Relaxed structures: La0.5Y0.5InO3/Sr0.5Pb0.5SnO3 on Sr0.5Pb0.5SnO3(001)

Each layer is strained to the substrate's lattice, and an alloy is one ordered cell. In a superlattice, the layers' middles were held while the interfaces relaxed.

Bulk La0.5Y0.5InO3, strained in its (001) plane, started from a⁻a⁻c⁺ tilts (La0.5Y0.5InO3), relaxed in r2SCAN:
{"group": "P2_1/m", "cell": {"a": 5.741, "b": 8.203, "c": 5.741, "beta": 90.0}, "sites": [["In", "2a", 0, 0, 0], ["In", "2d", 0.5, 0, 0.5], ["La", "2e", 0.4892, 0.25, 0.052], ["O", "2e", 0.1118, 0.75, 0.0675], ["O", "2e", 0.3582, 0.75, 0.5438], ["O", "4f", 0.1913, 0.071, 0.3094], ["O", "4f", 0.302, 0.0638, 0.8001], ["Y", "2e", 0.0209, 0.25, 0.5541]]}

Bulk La0.5Y0.5InO3, strained in its (001) plane, started from a⁻a⁻c⁻ tilts (La0.5Y0.5InO3), relaxed in r2SCAN:
{"group": "Pmma", "cell": {"a": 8.344, "b": 5.741, "c": 5.741}, "sites": [["In", "2a", 0, 0, 0], ["In", "2d", 0, 0.5, 0.5], ["La", "2e", 0.25, 0, 0.4795], ["O", "2e", 0.25, 0, 0.8805], ["O", "2f", 0.25, 0.5, 0.6483], ["O", "8l", 0.0781, 0.2563, 0.2452], ["Y", "2f", 0.25, 0.5, 0.0377]]}

A superlattice of the two layers (11 In, 5 La, 72 O, 6 Pb, 13 Sn, 7 Sr and 6 Y atoms), relaxed in r2SCAN:
120
Lattice="5.741 0 0 0 5.741 0 0 0 48.9353" pbc="T T T"
Sn 2.816 2.89 0.044
In 0.032 5.66 0.014
O 4.046 1.293 0.521
O 4.53 3.995 0.565
Y 5.636 2.515 2.012
O 2.129 3.069 2.049
O 0.578 0.33 2.082
La 2.909 5.49 2.055
O 4.669 3.947 3.501
O 4.02 1.149 3.59
In 2.908 2.878 4.117
In 5.735 5.726 4.121
O 1.761 4.598 4.606
O 1.123 1.77 4.68
Y 0.133 3.171 6.148
La 2.808 0.3 6.155
O 3.7 2.615 6.162
O 5.103 5.343 6.155
O 1.098 1.776 7.621
O 1.734 4.593 7.68
In 0 0 8.203
In 2.87 2.87 8.203
O 4.007 1.148 8.727
O 4.643 3.965 8.786
O 0.642 0.387 10.254
Y 5.621 2.56 10.254
O 2.056 3.122 10.254
La 2.933 5.442 10.254
O 4.643 3.965 11.723
O 4.007 1.148 11.782
In 0 0 12.305
In 2.87 2.87 12.305
O 1.734 4.593 12.829
O 1.098 1.776 12.887
La 2.808 0.299 14.356
O 3.685 2.619 14.356
Y 0.12 3.181 14.356
O 5.099 5.354 14.356
O 1.102 1.768 15.808
O 1.719 4.588 15.879
In 5.732 0.008 16.416
In 2.863 2.873 16.418
O 3.988 1.143 16.939
O 4.624 3.978 17.055
O 0.627 0.403 18.463
Y 5.607 2.578 18.536
O 2.042 3.131 18.46
La 2.919 5.451 18.48
O 3.987 1.17 20.013
O 4.613 3.974 20.044
In 5.738 0.028 20.518
In 2.811 2.865 20.525
O 1.009 1.827 21.043
O 1.635 4.539 21.045
Sr 2.814 0.246 22.546
Y 0.096 3.237 22.492
O 3.581 2.75 22.617
O 5.219 5.449 22.624
O 1.151 1.716 24.104
O 1.565 4.447 24.172
Sn 5.699 0.048 24.569
Sn 2.891 2.878 24.551
O 4.021 1.192 24.919
O 4.488 4.124 24.959
O 0.419 0.04 26.581
Pb 5.693 2.824 26.603
O 2.469 2.945 26.588
Sr 2.906 5.577 26.658
O 4.454 4.164 28.32
O 4.114 1.242 28.387
Sn 0.008 0.009 28.632
Sn 2.869 2.863 28.631
O 1.625 4.487 28.894
O 1.306 1.565 28.963
Sr 2.847 0.128 30.677
O 3.246 2.835 30.667
Pb 0.043 2.975 30.676
O 5.368 5.664 30.667
O 1.287 1.582 32.389
O 1.629 4.495 32.451
Sn 0 0 32.704
Sn 2.87 2.87 32.704
O 4.112 1.246 32.958
O 4.454 4.159 33.019
O 0.379 0.067 34.733
Pb 5.698 2.775 34.733
O 2.495 2.912 34.733
Sr 2.896 5.61 34.733
O 4.454 4.159 36.447
O 4.112 1.246 36.508
Sn 0 0 36.762
Sn 2.87 2.87 36.762
O 1.629 4.495 37.015
O 1.287 1.582 37.077
Sr 2.845 0.131 38.791
O 3.246 2.829 38.791
Pb 0.043 2.966 38.791
O 5.362 5.674 38.791
O 1.282 1.588 40.506
O 1.625 4.503 40.557
Sn 5.736 0 40.817
Sn 2.864 2.879 40.82
O 4.116 1.26 41.072
O 4.444 4.169 41.126
O 0.371 0.099 42.843
Pb 5.679 2.746 42.848
O 2.484 2.925 42.841
Sr 2.885 5.628 42.838
O 4.141 1.311 44.567
O 4.395 4.218 44.569
Sn 2.859 2.894 44.874
Sn 5.73 5.728 44.867
O 1.629 4.52 45.111
O 1.3 1.583 45.161
Sr 2.851 0.15 46.825
O 5.346 0.212 46.876
O 3.217 2.75 46.936
Pb 5.737 2.726 46.892
O 1.102 1.822 48.744
O 1.902 4.69 48.714
